Relaxed structures from a DFT study of these cases:
- a Ga vacancy with added 3 H near the interface of amorphous SiO2 on amorphous InGaZnO4 (model 2)
- a Ga vacancy near the interface of amorphous SiO2 on amorphous InGaZnO4 (model 2)

They can include metastable forms and reference structures, such as a clean host or a free molecule. Learned potentials proposed many of the starting structures, and made any amorphous part.

A periodic cell (Ga19H3In20O150Si35Zn20, charge +4, net moment 2 μB), relaxed in r2SCAN:
247
Lattice="11 0 0 0 11 0 0 0 26.7144" pbc="T T T"
O 4.721 3.192 0.018
In 8.345 5.857 0.032
O 1.302 7.056 0.028
In 10.922 9.219 0.014
Zn 8.989 1.264 0.222
O 6.986 1.54 0.253
Zn 10.737 3.557 0.508
O 7.206 4.047 0.594
O 6.632 6.977 0.651
Zn 5.842 0.185 0.861
O 6.771 9.535 0.854
O 9.688 10.674 1.038
Zn 2.819 7.77 1.115
Ga 2.507 10.618 1.063
O 9.786 7.943 1.246
Zn 2.406 2.6 1.649
Zn 0.017 6.489 1.634
O 3.954 6.385 1.691
O 4.203 0.112 1.754
O 9.633 2.522 1.839
O 1.09 4.194 1.847
O 1.514 9.195 1.782
O 9.184 5.467 2.004
O 1.586 0.929 2.155
In 8.473 9.317 2.224
Zn 10.534 0.782 2.483
In 5.772 6.707 2.546
In 7.96 3.559 2.578
O 3.453 3.365 3.034
In 2.829 5.344 3.117
O 1.3 6.794 3.078
O 7.499 7.737 3.38
Ga 4.575 10.261 3.386
O 6.704 2.138 3.479
In 0.161 3.583 3.575
O 6.882 5.174 3.605
Ga 1.606 8.575 3.599
O 8.949 10.868 3.63
Ga 8.689 6.189 3.708
O 3.546 8.75 3.678
O 6.383 10.234 3.685
Zn 4.838 2.388 3.865
Zn 1.907 0.793 4.202
O 0.179 1.699 4.345
O 9.343 4.218 4.294
O 3.862 0.633 4.423
Ga 7.38 0.696 4.441
O 4.483 6.225 4.404
O 0.936 10.002 4.625
O 9.85 7.044 4.798
O 1.614 4.598 5.04
Zn 6.968 8.731 5.049
Zn 10.109 0.114 5.204
Ga 5.862 5.157 5.247
Ga 3.777 7.707 5.406
O 4.74 3.587 5.591
O 1.866 7.802 5.561
O 8.637 1.399 5.829
In 0.369 6.3 5.912
O 5.086 8.996 5.91
Ga 2.877 3.556 6.006
O 6.201 0.804 6.128
O 6.712 6.701 6.117
In 9.249 3.332 6.186
O 8.287 9.562 6.227
O 2.457 1.766 6.319
O 7.202 4.174 6.37
In 4.279 10.996 6.405
Ga 1.112 9.437 6.481
Zn 6.227 2.601 6.798
O 0.047 10.967 6.942
O 9.592 5.262 7.117
O 4.09 6.727 7.059
Zn 7.85 0.277 7.32
Ga 7.797 5.776 7.294
O 2.714 9.854 7.301
Ga 0.927 1.499 7.378
Zn 5.696 7.793 7.425
O 10.911 3.033 7.489
O 10.925 8.359 7.627
Ga 9.091 8.754 7.64
O 3.032 3.998 7.806
O 1.275 6.116 7.946
Ga 3.068 5.802 8.168
O 8.227 7.308 8.442
O 4.493 0.583 8.489
O 7.344 1.974 8.519
Zn 10.974 4.694 8.502
Zn 3.442 2.32 8.722
O 8.366 10.013 8.894
O 7.04 5.185 9.043
O 5.443 8.698 9.035
O 1.756 1.426 9.084
In 3.586 9.646 9.16
Ga 0.61 7.547 9.264
O 9.92 1.43 9.634
O 10.51 6.132 9.831
O 2.476 7.788 9.839
In 5.919 1.161 9.912
Ga 8.522 2.566 9.87
O 4.879 2.965 9.905
O 4.012 5.602 9.925
Ga 8.638 5.955 9.872
Ga 5.699 4.572 10.113
Zn 9.728 10.537 10.23
Ga 0.548 1.867 10.336
In 7.074 8.832 10.271
H 3.478 4.982 10.459
O 8.981 4.189 10.62
O 10.971 8.912 10.564
O 0.757 3.6 11.003
O 3.263 10.465 11.035
O 8.033 7.097 11.213
O 6.02 10.532 11.231
O 7.519 1.909 11.316
H 1.636 3.898 11.275
Ga 3.503 7.128 11.355
O 0.262 0.641 11.696
O 8.567 9.757 11.697
O 5.266 7.757 11.826
In 1.447 9.845 11.787
O 5.995 4.749 11.918
Zn 10.361 4.696 11.97
O 2.965 2.262 12.065
O 4.042 1.742 12.211
O 2.847 5.656 12.348
In 9.679 8.074 12.35
In 4.508 9.645 12.56
In 7.423 0.234 12.69
Zn 7.136 3.357 12.673
O 10.761 6.363 12.748
O 2.747 8.348 12.678
In 6.805 6.421 12.841
Zn 1.378 7.003 13.432
In 10.924 1.306 13.608
O 0.271 9.047 13.573
O 6.368 1.907 13.69
H 2.452 2.954 13.712
O 10.322 3.235 13.72
O 1.849 0.071 13.774
O 8.162 4.617 13.786
O 8.218 7.572 13.905
O 9 0.302 14.092
O 5.617 10.559 14.079
In 3.657 5.367 14.2
O 2.512 3.495 14.511
O 5.452 6.382 14.499
Si 1.059 9.979 14.676
Si 5.611 1.033 14.817
Si 9.227 3.895 14.796
O 4.111 1.564 15.156
O 2.272 6.607 15.188
O 0.023 0.016 15.455
Si 8.236 7.878 15.502
Si 9.421 10.649 15.541
O 8.473 2.74 15.662
O 4.162 8.349 15.697
O 9.291 9.073 15.69
Si 3.306 2.771 15.818
Si 5.441 7.386 15.825
O 1.722 9.129 15.829
O 10.063 4.784 15.88
O 6.725 8.327 15.876
O 4.228 4.111 16.135
O 6.409 1.145 16.21
Si 2.672 7.877 16.152
O 8.567 6.703 16.518
Si 7.852 1.678 16.727
O 8.793 0.373 16.792
O 2.291 2.343 16.938
O 5.252 6.373 17.058
Si 9.551 5.615 17.201
Si 4.889 4.868 17.493
O 2.637 7.571 17.703
O 6.195 4.085 17.908
O 10.661 6.346 18.114
O 0.434 0.96 18.211
O 7.834 2.206 18.228
O 8.717 4.679 18.195
Si 1.731 1.933 18.424
O 3.758 4.827 18.609
Si 7.554 3.711 18.722
O 2.903 1.141 19.223
O 1.286 3.287 19.163
O 9.879 9.852 19.227
Si 2.65 7.981 19.28
Si 10.772 0.195 19.497
O 3.098 9.509 19.497
Si 10.908 6.662 19.716
O 1.18 7.646 19.827
O 3.694 7.034 20.044
Si 3.833 5.438 20.136
Si 2.641 10.877 20.24
O 9.85 1.244 20.327
O 7.421 3.772 20.304
O 9.715 7.513 20.411
O 1.045 10.811 20.437
O 0.14 5.243 20.479
Si 1.226 4.041 20.602
Si 9.312 9.075 20.582
O 5.28 5.175 20.715
O 7.721 9.123 20.921
O 2.659 4.713 20.951
Si 6.488 4.43 21.452
O 3.339 0.103 21.668
O 0.963 2.905 21.723
Si 9.366 0.675 21.776
O 9.871 10.082 21.788
O 7.748 0.603 21.875
O 5.602 9.959 22.16
Si 7.198 10.078 22.151
O 5.857 3.237 22.328
O 7.3 5.532 22.267
O 10.01 1.605 22.925
Si 4.375 10.736 22.853
Si 0.444 2.332 23.135
O 8.831 7.457 23.345
O 9.604 5.038 23.379
Si 8.251 5.943 23.497
O 4.97 1.062 23.572
O 7.775 9.766 23.644
Si 5.33 2.624 23.696
O 1.353 1.272 23.996
O 3.695 9.82 24.007
O 3.946 3.34 24.214
O 0.487 3.552 24.192
O 0.919 6.084 24.328
Si 8.829 8.741 24.329
Si 10.763 4.956 24.468
O 6.465 2.899 24.835
O 10.247 9.303 24.803
O 7.527 5.694 24.893
O 3.181 7.358 24.89
Si 3.94 8.762 25.2
O 5.538 8.507 25.355
Si 2.041 6.361 25.454
Si 1.14 1.321 25.607
Si 3.447 3.519 25.726
O 8.122 8.245 25.741
O 2.736 4.945 25.939
O 10.211 4.984 26.027
O 10.718 1.897 26.138
O 2.349 2.358 26.256
O 1.413 10.869 26.267
Si 6.345 2.981 26.443
Si 6.683 8.334 26.46
O 3.478 9.259 26.676

A periodic cell (Ga19H3In20O150Si35Zn20, charge +4, net moment 2 μB), relaxed in r2SCAN:
247
Lattice="11 0 0 0 11 0 0 0 26.7144" pbc="T T T"
O 3.448 9.076 0.008
In 10.978 9.049 0.076
Zn 9.048 1.167 0.231
O 6.989 1.555 0.184
In 8.48 5.95 0.22
Zn 10.745 3.534 0.556
O 7.254 4.072 0.55
O 6.624 6.935 0.711
O 6.836 9.527 0.711
Zn 5.87 0.185 0.811
Ga 2.535 10.495 1.055
O 9.706 10.538 1.05
Zn 2.675 7.545 1.156
O 9.628 7.78 1.224
Zn 2.406 2.494 1.658
O 3.94 6.22 1.688
O 4.25 10.995 1.717
O 9.612 2.416 1.822
O 1.464 9.137 1.803
O 1.093 4.038 1.924
O 9.133 5.325 2.133
O 1.633 0.814 2.158
In 8.378 9.252 2.256
Zn 10.681 6.648 2.392
Zn 10.574 0.67 2.469
In 7.914 3.413 2.543
In 5.704 6.595 2.601
O 1.474 6.798 2.942
O 3.49 3.236 3.03
In 2.807 5.185 3.129
O 6.69 1.968 3.423
O 7.46 7.582 3.437
Ga 4.607 10.167 3.36
In 0.083 3.496 3.63
O 6.788 5.008 3.649
Ga 1.7 8.537 3.628
O 6.42 10.091 3.64
O 8.958 10.763 3.633
O 3.606 8.647 3.682
Zn 4.85 2.264 3.889
Ga 8.517 5.955 3.858
Zn 1.922 0.729 4.218
O 0.16 1.575 4.301
O 9.211 4.024 4.324
O 3.878 0.512 4.421
Ga 7.39 0.575 4.449
O 10.068 6.754 4.444
O 4.428 6.092 4.46
O 0.984 9.927 4.645
O 1.581 4.512 5.029
Zn 6.915 8.601 5.098
Zn 10.1 0.035 5.214
Ga 5.798 5.016 5.318
Ga 3.761 7.572 5.475
O 4.717 3.436 5.61
O 1.846 7.685 5.567
O 8.61 1.272 5.851
O 5.079 8.856 5.948
Ga 2.832 3.458 5.995
O 6.192 0.666 6.088
In 0.305 6.216 6.06
O 6.693 6.559 6.124
In 9.197 3.218 6.248
O 8.3 9.426 6.192
O 2.398 1.667 6.318
In 4.288 10.87 6.406
O 7.162 4.038 6.469
Ga 1.121 9.355 6.486
Zn 6.18 2.443 6.856
O 9.601 5.222 7.002
O 0.006 10.84 6.951
O 4.032 6.633 7.147
Zn 7.784 0.143 7.333
Ga 7.784 5.654 7.338
O 2.719 9.785 7.305
Ga 0.862 1.379 7.413
O 10.849 2.897 7.464
Zn 5.684 7.63 7.513
O 10.933 8.249 7.585
Ga 9.096 8.699 7.653
O 3.037 3.92 7.776
O 1.158 5.984 8.088
Ga 2.962 5.705 8.239
O 8.307 7.199 8.372
O 4.494 0.633 8.465
O 7.244 1.822 8.55
Zn 3.297 2.198 8.609
Zn 10.931 4.467 8.73
O 8.35 9.933 8.879
O 6.793 5.389 9.026
O 5.5 8.768 8.986
O 1.658 1.314 9.111
In 3.596 9.598 9.171
Ga 0.645 7.621 9.312
O 9.123 4.234 9.727
Ga 8.495 2.532 9.795
O 2.498 7.793 9.813
O 9.931 1.409 9.946
Ga 8.65 6.043 9.862
In 5.817 1.145 10.036
O 4.745 3.041 9.971
O 3.837 5.57 9.997
Ga 5.59 4.756 10.158
O 10.486 6.458 10.154
Zn 9.719 10.515 10.153
Ga 0.605 2.071 10.42
In 6.969 8.866 10.429
O 0.882 3.867 10.474
O 0.1 9.146 10.503
H 3.253 5.059 10.608
H 4.216 3.04 10.799
O 3.37 10.497 10.99
O 7.985 7.12 11.22
O 7.431 2.118 11.278
Ga 3.509 7.206 11.417
O 6.082 10.585 11.355
Zn 0.268 5.186 11.656
O 8.616 9.8 11.697
O 5.268 7.879 11.835
In 1.504 10.099 11.769
O 5.897 4.829 11.932
O 0.865 1.141 11.987
O 4.391 1.442 12.187
O 3.599 2.513 12.244
In 9.717 8.113 12.305
O 2.772 5.709 12.372
O 2.744 8.412 12.618
In 7.572 0.384 12.686
Zn 7.043 3.462 12.742
In 4.408 9.849 12.775
In 6.757 6.515 12.896
O 10.854 6.513 12.889
H 3.107 2.529 13.149
O 0.352 9.262 13.494
O 8.058 4.872 13.649
Zn 1.415 7.287 13.555
O 6.392 1.967 13.727
O 10.386 3.688 13.721
O 9.265 0.838 13.841
In 0.434 1.999 13.775
O 2.515 10.747 13.815
O 8.237 7.707 13.89
In 3.464 5.259 14.229
O 5.813 10.578 14.172
O 2.384 3.048 14.405
O 5.276 6.405 14.446
Si 1.298 10.054 14.589
Si 9.188 4.264 14.668
Si 5.776 1.044 14.912
Si 9.64 0.104 15.231
O 0.32 0.279 15.152
O 2.228 6.628 15.26
O 4.3 1.512 15.396
Si 8.235 8.239 15.425
O 9.005 9.655 15.35
O 8.361 3.123 15.487
Si 3.222 2.627 15.764
O 9.859 5.176 15.838
Si 5.359 7.361 15.793
O 4.103 8.378 15.79
O 6.672 8.261 15.855
O 1.587 9.111 15.85
O 4.019 4.096 16.054
O 6.737 1.163 16.209
Si 2.602 7.91 16.221
O 9.304 0.93 16.549
Si 8.088 1.983 16.592
O 8.97 7.424 16.585
O 2.273 2.231 16.971
O 5.188 6.299 17.002
Si 9.424 5.996 17.173
Si 4.734 4.815 17.417
O 2.533 7.629 17.778
O 5.974 3.931 17.874
O 8.216 5.252 17.957
O 8.114 2.581 18.076
O 10.599 6.259 18.244
O 0.45 0.847 18.278
Si 1.713 1.866 18.458
Si 7.455 3.964 18.562
O 3.626 4.842 18.563
O 1.218 3.223 19.174
O 2.871 1.121 19.324
O 9.867 9.778 19.305
Si 2.574 7.975 19.362
Si 10.755 0.131 19.561
O 3.039 9.488 19.639
Si 10.86 6.6 19.816
O 1.122 7.598 19.941
Si 3.752 5.407 20.1
O 3.632 7.004 20.075
O 7.426 3.955 20.17
O 9.792 1.163 20.369
Si 2.596 10.873 20.35
O 9.655 7.444 20.513
Si 1.184 3.969 20.616
O 0.09 5.174 20.576
Si 9.27 9.013 20.645
O 0.999 10.796 20.562
O 5.206 5.141 20.673
O 2.618 4.649 20.941
O 7.67 9.083 20.967
Si 6.454 4.44 21.363
O 0.946 2.828 21.739
O 3.296 0.13 21.776
Si 9.336 0.611 21.828
O 9.812 10.007 21.873
O 7.718 0.557 21.959
O 5.547 9.951 22.207
Si 7.142 10.04 22.189
O 5.906 3.219 22.262
O 7.209 5.544 22.269
Si 4.361 10.769 22.931
O 10 1.531 22.972
Si 0.435 2.263 23.154
O 8.893 7.437 23.283
O 9.487 4.928 23.418
Si 8.263 5.964 23.378
O 5.016 1.098 23.604
Si 5.358 2.67 23.661
O 7.688 9.671 23.692
O 1.371 1.236 24.015
O 3.717 9.887 24.13
O 3.97 3.386 24.176
O 0.43 3.499 24.193
O 0.81 6.038 24.265
Si 8.799 8.69 24.32
Si 10.697 4.884 24.482
O 3.122 7.351 24.715
O 6.504 3.029 24.783
O 7.523 5.871 24.893
O 10.139 9.275 24.92
Si 3.892 8.698 25.211
Si 1.976 6.388 25.338
O 5.486 8.366 25.346
Si 1.188 1.279 25.633
O 8.04 7.97 25.645
Si 3.446 3.555 25.692
O 2.681 4.972 25.861
O 10.125 4.912 26.025
O 10.772 1.855 26.182
O 2.389 2.357 26.237
O 1.465 10.816 26.262
Si 6.37 3.021 26.403
Si 6.624 8.238 26.452
O 1.254 7.166 26.569
O 4.746 3.252 26.679

A periodic cell (Ga19H3In20O150Si35Zn20, charge +4, net moment 2 μB), relaxed in r2SCAN:
247
Lattice="11 0 0 0 11 0 0 0 26.7144" pbc="T T T"
O 3.467 9.11 0.032
In 8.392 5.857 0.077
In 10.994 9.062 0.064
Zn 9.035 1.203 0.212
O 6.992 1.525 0.211
Zn 10.75 3.557 0.536
O 7.224 4.028 0.573
O 6.636 6.939 0.71
Zn 5.85 0.186 0.849
O 6.784 9.521 0.836
Ga 2.533 10.519 1.067
O 9.727 10.6 1.073
Zn 2.682 7.582 1.156
O 9.692 7.887 1.3
Zn 2.392 2.515 1.641
O 3.936 6.245 1.668
O 4.223 0.042 1.756
O 9.61 2.444 1.815
O 1.468 9.165 1.807
O 1.089 4.064 1.919
O 9.106 5.386 2.061
O 1.608 0.844 2.181
Zn 10.69 6.63 2.338
In 8.389 9.258 2.274
Zn 10.541 0.712 2.502
In 7.907 3.435 2.543
In 5.708 6.618 2.569
O 1.466 6.819 2.936
O 3.467 3.256 3.019
In 2.807 5.214 3.107
O 6.667 2.014 3.449
O 7.447 7.62 3.45
Ga 4.59 10.199 3.391
In 0.096 3.539 3.635
O 6.787 5.043 3.629
Ga 1.658 8.563 3.624
O 8.958 10.814 3.61
O 3.569 8.689 3.698
O 6.403 10.139 3.694
Ga 8.514 6 3.804
Zn 4.82 2.3 3.908
Zn 1.905 0.771 4.268
O 0.114 1.589 4.267
O 9.212 4.052 4.292
O 3.862 0.55 4.449
O 4.421 6.128 4.417
O 10.064 6.751 4.442
Ga 7.364 0.622 4.465
O 0.94 9.962 4.641
O 1.555 4.553 5.038
Zn 6.895 8.626 5.112
Zn 10.059 10.998 5.241
Ga 5.776 5.054 5.289
Ga 3.732 7.602 5.441
O 4.683 3.487 5.621
O 1.807 7.722 5.559
O 8.607 1.29 5.841
O 5.056 8.893 5.943
Ga 2.808 3.539 6.041
O 6.19 0.72 6.126
In 0.287 6.238 6.082
O 6.644 6.593 6.128
In 9.182 3.245 6.221
O 8.324 9.471 6.153
O 2.337 1.74 6.284
O 7.154 4.068 6.396
In 4.299 10.903 6.423
Ga 1.105 9.37 6.48
Zn 6.168 2.506 6.873
O 9.584 5.225 7.029
O 10.992 10.854 6.96
O 3.969 6.64 7.073
Ga 7.77 5.683 7.292
O 2.695 9.854 7.283
Zn 7.786 0.201 7.354
Ga 0.854 1.391 7.419
O 10.8 2.882 7.482
Zn 5.591 7.648 7.502
O 10.898 8.254 7.565
Ga 9.063 8.717 7.638
O 2.998 3.994 7.819
O 1.127 5.98 8.135
Ga 2.98 5.806 8.342
O 8.249 7.227 8.355
O 4.476 0.688 8.483
O 7.272 1.893 8.556
Zn 3.284 2.275 8.636
Zn 0.003 4.407 8.744
O 8.332 9.962 8.858
O 6.969 5.191 9.002
O 5.461 8.79 8.977
O 1.671 1.312 9.104
In 3.561 9.65 9.151
Ga 0.61 7.622 9.286
O 2.45 7.832 9.691
Ga 8.528 2.573 9.821
Ga 8.619 6.018 9.821
O 4.733 3.118 9.944
O 9.263 4.245 9.931
O 4.074 5.878 9.877
In 5.817 1.218 10.041
O 9.934 1.401 9.986
Ga 5.576 4.851 10.068
O 10.399 6.581 10.222
Zn 9.694 10.515 10.161
Ga 0.627 2.016 10.45
In 6.942 8.878 10.411
O 0.889 3.814 10.517
O 0.077 9.158 10.511
H 4.178 3.16 10.752
O 3.364 10.427 11.025
Ga 3.594 7.132 11.234
O 7.91 7.082 11.181
O 7.443 2.126 11.281
O 6.081 10.618 11.319
Zn 10.994 5.041 11.622
O 8.598 9.752 11.682
In 1.511 9.996 11.789
O 5.885 4.836 11.878
O 5.295 7.922 11.859
O 0.917 1.076 12.013
O 4.356 1.448 12.142
O 3.599 2.542 12.227
H 4.164 4.99 12.154
In 9.705 8.007 12.165
O 3.322 5.446 12.409
O 2.689 8.161 12.489
In 7.574 0.365 12.666
Zn 7.016 3.462 12.716
In 4.437 9.764 12.756
O 10.844 6.423 12.875
In 6.742 6.518 12.9
H 3.124 2.551 13.132
O 8.038 4.865 13.638
Zn 1.312 7.31 13.59
O 0.395 9.173 13.552
In 0.423 2.002 13.749
O 6.387 1.956 13.709
O 10.353 3.68 13.654
O 9.292 0.807 13.803
O 2.599 10.569 13.803
O 8.257 7.69 13.857
O 5.832 10.557 14.148
O 2.38 3.049 14.447
In 3.449 5.278 14.445
O 5.301 6.382 14.493
Si 9.176 4.251 14.645
Si 1.34 10.009 14.617
Si 5.786 1.021 14.892
O 0.361 0.263 15.102
Si 9.67 0.078 15.195
O 2.174 6.668 15.278
O 9.043 9.63 15.337
O 4.306 1.481 15.382
Si 8.272 8.213 15.394
O 8.365 3.098 15.455
Si 3.225 2.582 15.786
O 9.879 5.132 15.821
Si 5.402 7.339 15.834
O 4.126 8.338 15.824
O 6.712 8.241 15.86
O 1.621 9.143 15.937
O 4.026 4.05 16.126
O 6.755 1.141 16.186
Si 2.619 7.921 16.273
O 9.338 0.921 16.503
O 9.008 7.384 16.544
Si 8.108 1.959 16.569
O 2.279 2.163 16.981
O 5.214 6.263 17.033
Si 9.443 5.96 17.16
Si 4.763 4.784 17.48
O 2.569 7.569 17.81
O 5.996 3.887 17.909
O 8.228 5.217 17.934
O 8.146 2.554 18.055
O 10.604 6.232 18.243
O 0.446 0.813 18.29
Si 1.714 1.822 18.473
Si 7.49 3.929 18.575
O 3.644 4.827 18.608
O 1.246 3.196 19.172
O 2.874 1.077 19.334
O 9.857 9.744 19.317
Si 2.585 7.934 19.397
Si 10.751 0.091 19.573
O 3.054 9.449 19.639
Si 10.862 6.57 19.822
O 1.12 7.575 19.943
O 3.629 6.97 20.137
O 7.465 3.931 20.178
Si 3.776 5.374 20.153
O 9.802 1.138 20.376
Si 2.598 10.828 20.357
O 9.663 7.413 20.525
Si 1.203 3.935 20.62
O 0.117 5.143 20.566
O 1.002 10.742 20.56
O 5.244 5.117 20.683
Si 9.271 8.981 20.668
O 2.64 4.599 20.975
O 7.675 9.047 20.996
Si 6.507 4.44 21.386
O 0.947 2.784 21.726
O 3.293 0.08 21.781
Si 9.335 0.591 21.836
O 7.718 0.534 21.948
O 9.822 9.99 21.879
O 5.557 9.917 22.229
Si 7.153 10.015 22.213
O 5.943 3.216 22.277
O 7.264 5.55 22.261
Si 4.365 10.741 22.934
O 9.994 1.521 22.976
Si 0.432 2.251 23.152
O 9.548 4.961 23.384
O 8.867 7.421 23.378
Si 8.243 5.922 23.475
O 5.001 1.086 23.577
Si 5.369 2.65 23.657
O 7.715 9.69 23.715
O 1.362 1.219 24.017
O 3.717 9.879 24.146
O 3.986 3.378 24.179
O 0.463 3.498 24.176
O 0.877 6.036 24.256
Si 8.806 8.697 24.375
Si 10.738 4.897 24.453
O 6.504 2.935 24.799
O 3.183 7.343 24.77
O 7.519 5.708 24.903
O 10.184 9.309 24.904
Si 3.929 8.71 25.24
Si 2.012 6.385 25.355
O 5.528 8.431 25.385
Si 1.178 1.283 25.63
Si 3.454 3.545 25.69
O 8.108 8.123 25.768
O 2.702 4.963 25.884
O 10.182 4.927 26.008
O 10.764 1.866 26.176
O 2.38 2.357 26.239
O 1.459 10.829 26.282
Si 6.358 2.978 26.406
Si 6.664 8.275 26.494
O 1.271 7.172 26.574
O 4.739 3.215 26.688

A periodic cell (Ga19H3In20O150Si35Zn20, charge +3, net moment 1 μB), relaxed in r2SCAN:
247
Lattice="11 0 0 0 11 0 0 0 26.7144" pbc="T T T"
O 1.261 7.003 0.029
O 3.465 9.216 0.026
In 10.912 9.207 0.048
Zn 8.936 1.246 0.217
O 6.932 1.476 0.246
Zn 10.666 3.528 0.537
O 7.162 3.993 0.578
O 6.601 6.927 0.669
Zn 5.818 0.139 0.945
O 6.766 9.498 0.883
O 9.676 10.673 1.022
Ga 2.485 10.618 1.077
Zn 2.736 7.735 1.159
O 9.811 7.959 1.324
Zn 10.973 6.431 1.638
Zn 2.341 2.661 1.655
O 3.922 6.38 1.709
O 4.157 0.117 1.791
O 9.512 2.498 1.787
O 1.471 9.21 1.786
O 0.983 4.216 1.87
O 9.102 5.474 1.992
O 1.552 0.962 2.116
In 8.492 9.327 2.245
Zn 10.486 0.844 2.459
In 7.911 3.576 2.596
In 5.73 6.742 2.565
O 1.298 6.818 3.037
O 3.376 3.411 3.059
In 2.826 5.396 3.203
O 7.442 7.784 3.389
O 6.592 2.199 3.458
Ga 4.488 10.334 3.459
O 6.833 5.209 3.63
Ga 1.524 8.594 3.605
O 8.884 10.922 3.596
In 0.175 3.7 3.699
Ga 8.627 6.213 3.707
O 3.465 8.818 3.726
O 6.294 10.326 3.737
Zn 4.755 2.486 4.003
Zn 1.865 0.845 4.151
O 0.167 1.756 4.303
O 9.283 4.227 4.308
Ga 7.308 0.791 4.435
O 4.458 6.322 4.416
O 3.775 0.712 4.481
O 0.857 10.061 4.581
O 9.798 7.065 4.78
Zn 6.873 8.805 5.019
O 1.532 4.706 5.146
Zn 10.084 0.206 5.16
Ga 5.805 5.205 5.276
Ga 3.692 7.79 5.427
O 1.772 7.852 5.558
O 8.599 1.423 5.734
O 4.616 3.737 5.662
O 5.032 9.083 5.957
In 0.234 6.41 6.073
O 6.666 6.727 6.137
O 6.116 1.06 6.186
In 9.123 3.341 6.218
Ga 2.798 3.737 6.198
O 8.153 9.659 6.2
O 7.136 4.207 6.4
Ga 1.065 9.524 6.429
In 4.25 0.165 6.495
O 2.453 1.92 6.453
O 0.003 0.031 6.93
O 3.944 6.791 7.04
Zn 6.045 2.792 7.149
O 9.569 5.279 7.141
Zn 7.781 0.385 7.265
Ga 7.773 5.802 7.306
O 2.656 9.977 7.252
Zn 5.594 7.81 7.357
Ga 0.927 1.515 7.462
O 10.85 8.379 7.455
Ga 9.042 8.828 7.531
O 10.715 2.904 7.575
O 2.786 4.257 7.974
O 0.994 6.137 8.178
Ga 2.932 6.104 8.385
O 8.21 7.399 8.375
O 7.642 1.939 8.542
Zn 10.92 4.562 8.534
O 4.67 0.344 8.599
O 8.428 10.082 8.837
Zn 3.336 2.665 8.968
O 5.241 3.148 8.986
O 1.819 1.466 9.123
O 7.218 5.205 9.065
Ga 0.6 7.802 9.222
O 5.437 8.443 9.188
In 3.423 9.714 9.156
O 2.526 7.738 9.487
H 5.147 7.592 9.587
Ga 8.776 2.635 9.841
O 4.256 5.946 9.84
Ga 8.689 6.166 9.847
In 5.98 1.301 9.925
Ga 5.656 4.717 9.898
O 0.555 9.555 10.022
Zn 9.924 10.563 10.016
O 9.55 4.37 10.139
O 10.144 1.474 10.188
O 10.277 7.075 10.314
In 7.25 8.984 10.253
Ga 0.893 1.81 10.641
O 3.457 2.54 11.084
O 3.389 10.19 11.124
O 7.604 2.155 11.243
O 7.768 7.116 11.198
O 1.012 3.6 11.256
Ga 3.524 6.915 11.326
O 6.252 10.576 11.256
O 4.492 1.856 11.531
H 1.904 3.844 11.56
O 8.864 9.755 11.596
O 5.87 4.698 11.747
Zn 10.494 4.678 11.923
In 1.529 9.707 11.857
H 4.225 4.736 12.08
O 5.047 7.778 12.077
O 1.036 0.815 12.164
O 2.136 7.651 12.208
O 3.352 5.154 12.339
In 9.571 7.909 12.311
In 7.755 0.383 12.544
Zn 6.939 3.375 12.679
In 4.614 9.774 12.702
In 6.598 6.425 12.856
O 10.487 6.202 13.01
O 6.47 1.808 13.647
O 7.984 4.783 13.605
Zn 1.062 6.972 13.639
O 0.268 8.954 13.579
O 10.257 3.508 13.669
O 9.369 0.729 13.798
In 0.535 1.921 13.785
O 2.608 10.108 13.828
O 8.058 7.674 13.86
O 5.861 10.444 14.179
In 3.388 5.054 14.394
O 2.303 3.026 14.53
O 5.25 6.171 14.519
Si 9.096 4.17 14.644
Si 1.275 9.747 14.631
Si 5.82 0.93 14.846
O 0.381 0.069 15.107
Si 9.684 10.977 15.189
O 4.315 1.405 15.259
O 2.088 6.425 15.251
O 8.937 9.575 15.348
Si 8.133 8.167 15.406
O 8.277 3.048 15.477
Si 3.234 2.468 15.762
O 9.828 5.054 15.803
Si 5.321 7.173 15.833
O 4.01 8.12 15.797
O 6.583 8.147 15.893
O 1.469 8.869 15.963
O 4.047 3.911 16.134
O 6.74 1.057 16.179
Si 2.518 7.68 16.255
O 9.356 0.876 16.464
O 8.902 7.295 16.504
Si 8.092 1.874 16.566
O 2.33 1.982 16.967
Si 9.382 5.892 17.136
O 5.206 6.131 17.066
Si 4.757 4.644 17.485
O 2.518 7.346 17.801
O 5.991 3.755 17.929
O 8.206 5.117 17.934
O 8.151 2.449 18.061
O 10.551 6.206 18.2
O 0.45 0.694 18.263
Si 1.726 1.694 18.449
Si 7.486 3.821 18.584
O 3.634 4.684 18.61
O 1.256 3.078 19.131
O 2.876 0.952 19.32
O 9.827 9.655 19.298
Si 2.563 7.796 19.367
O 3.035 9.318 19.569
Si 10.745 10.986 19.55
Si 10.827 6.491 19.789
O 1.099 7.473 19.937
Si 3.763 5.256 20.143
O 3.615 6.854 20.121
O 7.468 3.836 20.185
O 9.822 1.064 20.34
Si 2.589 10.69 20.318
O 0.084 5.038 20.479
O 9.645 7.334 20.519
O 0.996 10.606 20.523
Si 1.178 3.838 20.57
O 5.228 5.002 20.677
Si 9.253 8.904 20.665
O 2.605 4.505 20.957
O 7.662 8.971 20.999
Si 6.516 4.376 21.388
O 0.902 2.707 21.687
O 3.286 10.947 21.735
Si 9.32 0.538 21.797
O 7.701 0.478 21.873
O 9.81 9.938 21.851
O 7.272 5.521 22.205
O 5.559 9.843 22.229
Si 7.154 9.965 22.204
O 5.971 3.165 22.305
O 9.946 1.488 22.94
Si 4.354 10.667 22.905
Si 0.38 2.227 23.129
O 9.557 5.006 23.355
O 8.797 7.419 23.36
O 4.968 1.031 23.522
Si 8.201 5.906 23.466
Si 5.361 2.584 23.663
O 7.737 9.71 23.708
O 1.307 1.206 24.004
O 0.425 3.497 24.124
O 3.682 9.822 24.109
O 3.974 3.314 24.173
O 0.885 6.023 24.329
Si 10.718 4.9 24.444
Si 8.808 8.684 24.37
O 6.469 2.836 24.829
O 7.451 5.643 24.845
O 10.228 9.243 24.833
O 3.136 7.345 24.907
Si 3.919 8.726 25.266
O 5.518 8.458 25.396
Si 2.006 6.323 25.454
Si 1.117 1.294 25.617
Si 3.438 3.483 25.682
O 8.11 8.164 25.779
O 2.732 4.911 25.901
O 10.147 4.921 25.997
O 10.698 1.877 26.141
O 2.325 2.346 26.222
O 1.408 10.842 26.267
Si 6.311 2.916 26.436
Si 6.668 8.292 26.498
O 4.693 3.147 26.703
In 8.266 5.773 26.708
